Computed properties of AgTl4AlSe8 (P-42m)

This crystal was modelled from AgIn4AlSe8 (P-42m; itself a constructed crystal) by replacing In by Tl.

Our DFT code relaxed the cell in r2SCAN, with our DFT code's soft PAW datasets, plane waves to 500 eV, Gaussian smearing of 0.02 eV. A copy was also relaxed with the hybrid HSE06 (our DFT code), PBEsol (our DFT code) and the machine-learned potential SevenNet-l3i5.

Computing times, on virtual CPUs of a shared AMD EPYC server
Method | k-points | One run
r2SCAN (our DFT code) | 5×5×3 | 98 s on 1 CPU
r2SCAN (VASP) | 5×5×3 | not given
PBEsol (our DFT code) | 5×5×3 | 65 s on 1 CPU
r2SCAN+SOC (our DFT code) | 5×5×3 | 77 s on 4 CPUs
CAM-B3LYP (our DFT code) | 3×3×2 | 1.8 min on 2 CPUs
HSE06 (our DFT code) | 3×3×2 | 94 s on 2 CPUs
SevenNet-l3i5 | n/a | under 1 s on 1 CPU
One run is the wall time to compute the 14-atom cell from scratch, at fixed geometry with those k-points, plus any analysis of its bands, orbitals and charges, which differs between methods. Semilocal runs correct the energies, forces and stresses of CAM-B3LYP (our DFT code) and HSE06 (our DFT code) for a coarse k-mesh, and a single run's time leaves them out.

Spin-orbit coupling is left out of the properties listed below, though the crystal holds Tl. The HSE06 k-mesh is coarse, which can put its gap about 0.05 eV off.

Property | r2SCAN | HSE06 | PBEsol | SevenNet-l3i5
Band gap (eV) | 0.16 | 0.71 | 0.00 | n/a
Formation energy (eV/atom) | −0.375 | −0.368 | −0.253 | −0.285
Volume per atom (Å³) | 29.55 | 29.79 | 28.21 | 31.26
Bulk modulus (GPa) | n/a | n/a | 27 | 20
Harmonic-mean electron mass (m_e) | n/a | 0.120 | n/a | n/a
Shear modulus (GPa) | n/a | n/a | 12 | 7
Debye temperature from elasticity (K) | n/a | n/a | 149 | 116
Highest TO phonon at Γ (cm⁻¹) | 356 | n/a | 352 | 328

The r2SCAN gap is so narrow that the bands may be crossed or inverted. CAM-B3LYP typically makes a semiconductor's gap 2.5 eV too wide. The hybrid CAM-B3LYP in our DFT code disagrees on the band gap, giving 3.09 eV.

At 0 K, r2SCAN finds no imaginary vibration at the zone centre.

The crystal is tetragonal, P-42m (No. 111), with a = 5.979 Å, c = 11.574 Å. Its sites are Al 1b (1/2, 1/2, 1/2); Se 4n (0.248, 0.248, 0.4028), 4n (0.269, 0.731, 0.1153); Ag 1a (0, 0, 0); Tl 4m (0, 1/2, 0.2517). Al has 4 Se at 2.41 Å; Tl has 4 Se at 2.64 to 2.74 Å; Ag has 4 Se at 2.64 Å.